Relaxed structures from a DFT study of interstitial Zn at the As core of the 90° Shockley partial in GaAs (F-43m)

They can include metastable forms and reference structures, such as a clean host or a free molecule. Learned potentials proposed many of the starting structures, and made any amorphous part.

The defect in the dipole's cell (As288Ga288Zn, charge -3, net moment 1 μB), relaxed in r2SCAN:
577
Lattice="19.6274 -19.6999 0.0151 21.968 19.6999 -0.0305 0 0 16.0337" pbc="T T T"
As 20.432 -16.827 0.02
Ga 22.718 -15.995 0.02
As 15.674 -13.544 0.017
As 22.619 -13.539 0.016
Ga 17.99 -12.718 0.02
Ga 24.898 -12.675 0.009
As 10.973 -10.272 0.021
As 17.959 -10.255 0.017
As 24.865 -10.237 0.009
Ga 20.276 -9.437 0.017
As 20.304 -6.979 0.02
As 27.172 -7 0.007
Ga 22.619 -6.153 0.02
Ga 29.477 -6.218 0.017
Ga 8.594 -6.12 0.02
Ga 15.689 -6.143 0.01
As 29.513 -3.791 0.019
As 36.238 -3.753 0.017
As 8.504 -3.661 0.023
As 15.813 -3.686 0.007
As 22.721 -3.698 0.027
Ga 3.821 -2.865 0.018
Ga 18.171 -2.87 0.016
Ga 25.037 -2.865 0.035
As 18.503 -0.425 0.016
As 38.279 -0.431 0.02
Ga 1.144 0.416 0.03
Ga 20.824 0.421 0.014
As 28.132 2.831 0.005
As 35.439 2.798 -0.001
As 21.127 2.869 0.013
As 14.351 3.01 0
Ga 30.583 3.575 0.027
Ga 23.465 3.698 0.02
Ga 37.736 3.689 -0.004
Ga 16.633 3.759 0.01
As 30.585 6.077 0.004
As 16.707 6.193 0.007
As 23.578 6.158 0.008
Ga 32.93 6.926 0
Ga 19.001 7 0.003
Ga 25.913 6.968 0.011
As 12.13 9.437 -0.013
As 19.022 9.446 -0.001
As 25.946 9.433 0.001
Ga 14.435 10.22 0.007
Ga 21.321 10.269 -0.005
Ga 28.274 10.251 0.005
As 14.415 12.648 0.024
As 21.286 12.721 -0.012
As 28.248 12.719 -0.006
Ga 16.687 13.511 -0.002
Ga 23.588 13.545 -0.011
As 23.488 15.999 -0.019
Ga 18.865 16.812 -0.01
Ga 31.82 -3.034 0.054
As 32.056 -0.623 0.072
As 3.481 -0.412 0.086
As 25.263 -0.409 0.054
Ga 35.942 0.334 0.12
Ga 7.916 0.404 0.064
Ga 27.583 0.414 0.1
Ga 13.868 0.63 0.283
Ga 11.63 0.623 1.316
Ga 12.169 -6.055 1.949
As 12.23 -3.57 1.86
As 10.961 2.945 1.906
As 16.986 -16.825 2.023
Ga 19.28 -15.989 2.026
As 19.17 -13.533 2.021
As 26.047 -13.494 1.997
Ga 14.46 -12.759 2.021
Ga 21.471 -12.711 2.019
As 14.458 -10.271 2.014
As 21.434 -10.256 2.018
As 28.307 -10.238 1.996
Ga 30.616 -9.468 2.006
Ga 9.813 -9.402 2.028
Ga 16.789 -9.438 2.023
Ga 23.735 -9.423 2.018
As 16.824 -6.969 2.03
As 23.759 -6.974 2.019
As 30.606 -7.045 2.013
As 9.824 -6.906 2.019
Ga 19.159 -6.155 2.027
Ga 26.066 -6.156 2.014
Ga 32.898 -6.241 2.042
As 5.034 -3.67 2.03
As 19.276 -3.695 2.038
As 26.158 -3.706 2.022
Ga 21.611 -2.861 2.036
Ga 28.471 -2.901 2.028
Ga 14.668 -2.809 1.99
Ga 35.132 -2.832 2.012
As 28.733 -0.453 2.032
As 34.63 -0.458 1.995
Ga 17.474 0.412 2.045
Ga 39.364 0.423 2.007
As 31.725 2.732 2.042
As 4.241 2.877 2.009
As 17.704 2.869 2.013
As 24.61 2.872 2.025
Ga 34.172 3.529 2.005
Ga 20.009 3.7 2.019
Ga 27.002 3.665 2.034
Ga 6.492 3.765 1.969
Ga 13.204 3.835 1.976
As 34.1 6.048 1.997
As 27.078 6.138 2.015
As 20.123 6.157 2.007
As 13.265 6.253 2.004
Ga 29.437 6.921 2.024
Ga 8.703 7.033 1.954
Ga 15.572 6.998 2.01
Ga 22.434 6.987 2.01
As 15.582 9.43 2.012
As 22.472 9.445 2.002
As 29.46 9.417 2.007
Ga 17.872 10.254 2.003
Ga 24.788 10.271 2.003
As 17.84 12.696 1.998
As 24.765 12.732 1.996
Ga 20.125 13.53 1.995
Ga 27.082 13.568 2.001
As 20.03 15.976 1.988
Ga 22.304 16.815 1.988
As 22.037 19.274 2.003
As 32.904 -3.825 2.075
Ga 7.35 -2.789 2.07
As 15.187 -0.398 2.069
As 21.873 -0.409 2.054
Ga 31.118 0.31 2.11
Ga 4.669 0.429 2.076
Ga 24.204 0.431 2.066
As 7.05 -0.332 2.212
As 11.741 -0.359 3.638
Ga 35.917 0.356 3.848
Ga 11.181 -2.75 3.919
Ga 9.853 3.819 3.936
As 9.846 6.25 3.95
As 20.445 -16.821 4.03
Ga 22.732 -15.989 4.031
As 15.682 -13.543 4.02
As 22.621 -13.536 4.024
Ga 17.996 -12.717 4.023
Ga 24.91 -12.706 4.016
As 10.975 -10.276 4.026
As 17.968 -10.256 4.022
As 24.868 -10.259 4.018
Ga 13.294 -9.398 4.009
Ga 20.284 -9.435 4.022
Ga 27.163 -9.447 4.006
As 20.319 -6.979 4.023
As 27.163 -7.015 4.017
As 13.311 -6.906 3.989
Ga 29.466 -6.255 4.014
Ga 15.664 -6.113 4.031
Ga 22.634 -6.144 4.023
Ga 8.671 -6.007 4.029
As 29.484 -3.846 4.025
As 22.751 -3.692 4.026
As 36.252 -3.747 3.996
As 15.753 -3.645 4.044
As 8.699 -3.498 4.036
Ga 3.799 -2.876 4.025
Ga 18.132 -2.852 4.038
Ga 25.071 -2.859 4.031
As 3.48 -0.418 4.033
As 25.354 -0.415 4.038
As 38.262 -0.425 3.991
Ga 1.168 0.425 4.022
As 28.146 2.805 4.043
As 35.45 2.814 4
As 14.273 2.878 3.965
As 21.132 2.874 4.024
As 7.572 3.008 4
Ga 16.57 3.687 4.009
Ga 23.472 3.708 4.025
Ga 37.748 3.694 3.989
As 16.678 6.14 4.008
As 30.599 6.056 4.04
As 23.587 6.17 4.013
Ga 32.935 6.921 4
Ga 12.136 7.04 4.007
Ga 18.978 6.968 4.01
Ga 25.922 6.989 4.011
As 19.012 9.419 4.003
As 12.13 9.465 4.009
As 25.967 9.459 4.004
Ga 14.438 10.232 4.015
Ga 21.311 10.253 4.005
Ga 28.301 10.293 4.002
As 14.421 12.658 4.021
As 21.281 12.706 3.999
As 28.307 12.78 3.997
Ga 16.694 13.515 4
Ga 23.58 13.533 3.999
As 23.475 15.986 3.994
Ga 18.878 16.818 3.99
Ga 31.751 -3.022 4.07
As 18.457 -0.405 4.105
Ga 27.716 0.345 4.086
Ga 14.034 0.402 4.055
Ga 20.791 0.425 4.073
Ga 30.583 3.544 4.063
Ga 8.081 0.621 4.298
As 31.4 -0.645 4.36
Ga 10.312 0.613 5.339
As 34.942 -0.453 5.905
As 10.938 2.937 5.916
As 16.975 -16.825 6.031
Ga 19.275 -15.994 6.035
As 19.165 -13.535 6.031
As 26.046 -13.49 6.034
Ga 14.498 -12.716 6.021
Ga 21.47 -12.714 6.03
As 21.433 -10.257 6.028
As 14.476 -10.243 6.011
As 28.311 -10.238 6.008
Ga 9.812 -9.405 6.027
Ga 16.805 -9.428 6.023
Ga 23.734 -9.423 6.02
Ga 30.613 -9.447 6.028
As 16.841 -6.967 6.02
As 23.761 -6.974 6.027
As 30.608 -7.022 6.029
As 9.821 -6.91 6.031
Ga 32.911 -6.254 6.043
Ga 19.174 -6.152 6.026
Ga 26.069 -6.157 6.023
Ga 12.164 -6.058 6.013
As 5.012 -3.701 6.02
As 19.296 -3.698 6.024
As 26.16 -3.715 6.033
As 12.214 -3.569 6.012
Ga 21.633 -2.862 6.029
Ga 28.455 -2.872 6.007
Ga 35.112 -2.915 5.988
Ga 7.313 -2.811 6.021
As 28.98 -0.506 5.975
As 21.939 -0.415 6.04
Ga 24.266 0.425 6.034
Ga 39.344 0.422 5.992
As 4.239 2.884 6.025
As 17.677 2.867 6.022
As 24.61 2.876 6.025
Ga 13.226 3.731 5.979
Ga 19.996 3.693 6.02
Ga 26.984 3.685 6.017
Ga 34.24 3.653 6.008
Ga 6.498 3.769 6.029
As 34.15 6.129 6.005
As 13.253 6.18 5.996
As 20.115 6.152 6.016
As 27.072 6.154 6.015
Ga 29.424 6.949 6.015
Ga 8.709 7.025 5.971
Ga 15.554 6.97 6.009
Ga 22.429 6.98 6.014
As 15.577 9.407 6.01
As 22.468 9.437 6.009
As 29.454 9.435 6.009
Ga 17.87 10.236 6.005
Ga 24.784 10.258 6.007
As 17.845 12.678 5.993
As 24.757 12.716 6.001
Ga 20.126 13.53 6.002
Ga 27.072 13.545 5.996
As 20.036 15.981 5.994
Ga 22.312 16.825 6.002
As 22.054 19.289 6.01
As 32.887 -3.833 6.059
Ga 14.618 -2.78 6.069
As 6.77 -0.399 6.103
Ga 4.498 0.422 6.067
Ga 17.273 0.424 6.095
As 31.912 2.772 6.071
As 14.889 -0.327 6.213
Ga 32.641 0.371 6.178
As 10.204 -0.382 7.644
Ga 10.81 -2.773 7.921
Ga 27.75 0.371 7.917
Ga 35.953 0.364 7.926
Ga 9.869 3.787 7.936
As 20.443 -16.822 8.042
Ga 22.727 -15.988 8.04
As 15.676 -13.538 8.032
As 22.627 -13.53 8.034
Ga 17.994 -12.713 8.036
Ga 24.906 -12.664 8.026
As 10.973 -10.268 8.036
As 17.963 -10.251 8.033
As 24.878 -10.222 8.026
Ga 13.303 -9.426 8.018
Ga 20.282 -9.432 8.032
Ga 27.182 -9.413 8.012
As 20.313 -6.974 8.035
As 27.202 -6.971 8.025
As 13.342 -6.949 7.996
Ga 29.51 -6.173 8.034
Ga 8.594 -6.119 8.037
Ga 15.688 -6.143 8.025
Ga 22.631 -6.146 8.032
As 36.251 -3.785 7.981
As 8.504 -3.66 8.041
As 15.81 -3.685 8.022
As 22.744 -3.691 8.037
As 29.554 -3.731 8.025
Ga 3.828 -2.866 8.04
Ga 18.167 -2.868 8.03
Ga 25.065 -2.853 8.026
As 18.493 -0.423 8.028
As 25.37 -0.411 8.024
As 38.27 -0.436 7.999
Ga 20.81 0.424 8.018
As 28.148 2.828 8.004
As 35.45 2.81 8.011
As 7.629 2.887 8.009
As 21.125 2.873 8.026
As 14.349 3.01 8.017
Ga 30.571 3.579 8.025
Ga 23.465 3.704 8.023
Ga 37.753 3.699 8.011
Ga 16.631 3.761 8.025
As 30.592 6.081 8.009
As 9.838 6.221 7.97
As 16.705 6.194 8.019
As 23.576 6.162 8.021
Ga 32.931 6.933 8.006
Ga 12.134 7.006 7.998
Ga 19 7 8.02
Ga 25.911 6.973 8.019
As 12.129 9.436 8.007
As 19.023 9.444 8.015
As 25.945 9.436 8.015
Ga 14.438 10.204 8.014
Ga 21.323 10.266 8.013
Ga 28.273 10.254 8.015
As 14.421 12.629 8.022
As 21.291 12.717 8.007
As 28.248 12.721 8.008
Ga 16.698 13.479 7.993
Ga 23.592 13.542 8.008
As 23.497 15.995 8.004
Ga 18.872 16.8 7.995
Ga 31.874 -3.011 8.114
As 3.501 -0.412 8.114
Ga 1.174 0.422 8.063
Ga 7.918 0.405 8.084
Ga 13.865 0.631 8.302
As 32.407 -0.618 8.475
Ga 11.63 0.622 9.336
As 34.686 -0.601 9.765
As 12.23 -3.569 9.877
As 10.961 2.944 9.924
As 16.989 -16.822 10.035
Ga 19.286 -15.986 10.044
As 19.17 -13.531 10.037
As 26.046 -13.494 10.014
Ga 14.459 -12.76 10.036
Ga 21.473 -12.709 10.036
As 14.457 -10.272 10.03
As 21.438 -10.253 10.034
As 28.303 -10.24 10.013
Ga 30.609 -9.474 10.026
Ga 9.813 -9.399 10.042
Ga 16.788 -9.439 10.038
Ga 23.739 -9.419 10.034
As 16.824 -6.969 10.044
As 23.767 -6.969 10.034
As 30.598 -7.049 10.034
As 9.824 -6.904 10.035
Ga 19.159 -6.154 10.039
Ga 12.17 -6.053 9.966
Ga 26.076 -6.149 10.028
As 19.277 -3.695 10.047
As 26.169 -3.698 10.029
Ga 35.117 -3.009 9.987
Ga 21.612 -2.859 10.035
Ga 28.486 -2.9 10.038
Ga 14.668 -2.808 10.006
As 21.878 -0.408 10.038
As 28.73 -0.447 9.99
Ga 24.213 0.431 10.001
Ga 39.341 0.427 9.993
As 4.244 2.877 10.029
As 17.703 2.872 10.029
As 24.61 2.874 10.024
Ga 34.143 3.538 10.005
Ga 20.008 3.702 10.033
Ga 26.999 3.67 10.018
Ga 6.493 3.765 9.988
Ga 13.204 3.832 9.994
As 27.077 6.143 10.021
As 34.094 6.053 10.006
As 20.122 6.159 10.026
As 13.266 6.25 10.021
Ga 29.433 6.934 10.024
Ga 8.702 7.03 9.971
Ga 15.573 6.992 10.025
Ga 22.434 6.987 10.026
As 15.583 9.423 10.025
As 22.472 9.445 10.021
As 29.458 9.426 10.016
Ga 17.873 10.249 10.02
Ga 24.789 10.269 10.02
As 17.839 12.692 10.012
As 24.766 12.73 10.017
Ga 20.125 13.524 10.01
Ga 27.084 13.565 10.019
As 20.027 15.973 9.999
Ga 22.303 16.815 10.002
As 22.019 19.274 10.009
Ga 32.91 -6.334 10.06
As 32.895 -3.934 10.097
As 5.037 -3.672 10.052
Ga 7.352 -2.79 10.09
As 15.187 -0.397 10.086
Ga 4.677 0.429 10.103
Ga 17.472 0.414 10.06
As 31.688 2.763 10.062
As 7.056 -0.333 10.234
Ga 31.03 0.361 10.214
As 11.743 -0.359 11.659
Ga 11.183 -2.749 11.938
As 38.175 -0.433 11.927
Ga 27.605 0.431 11.945
Ga 35.796 0.373 11.904
As 20.444 -16.823 12.047
Ga 22.732 -15.989 12.049
As 15.669 -13.556 12.035
As 22.621 -13.536 12.041
Ga 17.988 -12.727 12.039
Ga 24.911 -12.703 12.033
As 10.975 -10.272 12.041
As 17.961 -10.264 12.037
As 24.871 -10.255 12.035
Ga 13.295 -9.397 12.026
Ga 20.279 -9.441 12.036
Ga 27.168 -9.439 12.023
As 20.312 -6.984 12.036
As 27.172 -7.002 12.034
As 13.313 -6.905 12.006
Ga 29.479 -6.226 12.039
Ga 15.666 -6.113 12.047
Ga 22.626 -6.149 12.033
Ga 8.672 -6.009 12.047
As 29.509 -3.796 12.05
As 36.241 -3.757 12.025
As 22.736 -3.694 12.032
Ga 3.795 -2.877 12.043
Ga 18.135 -2.851 12.049
Ga 25.054 -2.862 12.023
As 3.465 -0.42 12.048
As 25.286 -0.404 12.007
Ga 1.146 0.421 12.035
As 35.409 2.822 12.002
As 14.275 2.877 11.982
As 21.134 2.873 12.036
As 7.573 3.006 12.017
Ga 16.572 3.688 12.027
Ga 23.472 3.704 12.029
Ga 37.737 3.678 12
Ga 9.853 3.817 11.953
As 16.678 6.141 12.028
As 30.583 6.097 12.049
As 9.844 6.247 11.966
As 23.588 6.166 12.028
Ga 32.933 6.927 12.016
Ga 12.135 7.035 12.023
Ga 18.978 6.97 12.029
Ga 25.924 6.984 12.026
As 19.009 9.423 12.025
As 12.129 9.458 12.025
As 25.968 9.455 12.021
Ga 14.445 10.202 12.037
Ga 21.309 10.253 12.024
Ga 28.302 10.291 12.019
As 14.43 12.62 12.049
As 21.276 12.707 12.019
As 28.308 12.778 12.015
Ga 16.692 13.501 12.017
Ga 23.576 13.532 12.017
As 23.47 15.986 12.011
Ga 18.864 16.811 11.991
As 15.756 -3.645 12.059
As 8.701 -3.499 12.055
Ga 31.808 -3.029 12.081
As 18.466 -0.406 12.114
Ga 14.037 0.402 12.074
Ga 20.803 0.424 12.071
As 28.135 2.846 12.05
Ga 30.58 3.607 12.078
As 32.021 -0.617 12.168
Ga 8.083 0.62 12.319
Ga 10.314 0.613 13.358
As 10.939 2.938 13.933
As 16.953 -16.835 14.043
Ga 19.26 -16.007 14.047
As 19.154 -13.547 14.047
Ga 14.498 -12.718 14.041
Ga 21.459 -12.726 14.046
As 21.418 -10.271 14.044
As 14.476 -10.244 14.027
As 28.308 -10.242 14.025
Ga 30.61 -9.453 14.041
Ga 9.814 -9.407 14.047
Ga 16.804 -9.43 14.04
Ga 23.718 -9.444 14.036
As 16.84 -6.968 14.036
As 23.726 -6.999 14.042
As 30.606 -7.028 14.047
As 9.823 -6.911 14.049
Ga 19.172 -6.154 14.041
Ga 26.029 -6.206 14.039
Ga 12.166 -6.058 14.03
As 26.063 -3.77 14.047
As 5.01 -3.703 14.036
As 19.292 -3.7 14.039
As 12.217 -3.569 14.03
Ga 21.628 -2.866 14.043
Ga 35.12 -2.921 14.04
Ga 7.311 -2.812 14.037
As 28.314 -0.574 14.039
As 35.093 -0.48 14.029
Ga 24.247 0.436 14.044
Ga 39.256 0.406 13.992
As 4.237 2.882 14.041
As 17.681 2.866 14.04
As 24.599 2.88 14.043
Ga 13.228 3.731 13.996
Ga 20.001 3.689 14.037
Ga 26.968 3.683 14.046
Ga 34.207 3.66 14.042
Ga 6.497 3.767 14.045
As 20.117 6.15 14.034
As 34.148 6.136 14.023
As 13.254 6.179 14.013
As 27.07 6.151 14.036
Ga 8.707 7.022 13.986
Ga 15.556 6.968 14.032
Ga 22.432 6.976 14.032
Ga 29.42 6.956 14.044
As 15.578 9.405 14.041
As 22.469 9.434 14.027
As 29.453 9.439 14.03
Ga 17.866 10.246 14.028
Ga 24.785 10.255 14.025
As 17.833 12.693 14.026
As 24.756 12.714 14.018
Ga 20.117 13.538 14.019
Ga 27.07 13.542 14.014
As 20.017 15.991 14.01
Ga 22.296 16.828 14.012
As 21.998 19.287 14.005
As 26.044 -13.492 14.051
Ga 32.915 -6.276 14.061
As 32.901 -3.863 14.075
Ga 28.357 -3.03 14.051
Ga 14.623 -2.78 14.086
As 6.765 -0.4 14.118
As 21.93 -0.418 14.052
Ga 4.49 0.419 14.08
Ga 17.287 0.423 14.111
Zn 33.001 0.624 14.138
As 31.858 2.811 14.066
Ga 30.633 -0.482 14.157
As 14.898 -0.328 14.23
As 10.203 -0.383 15.661
Ga 10.81 -2.774 15.937
Ga 13.303 -9.429 16.036
Ga 27.168 -9.435 16.03
As 13.343 -6.951 16.013
As 7.629 2.887 16.024
Ga 9.869 3.788 15.952
As 9.839 6.222 15.986
Ga 12.135 7.007 16.013
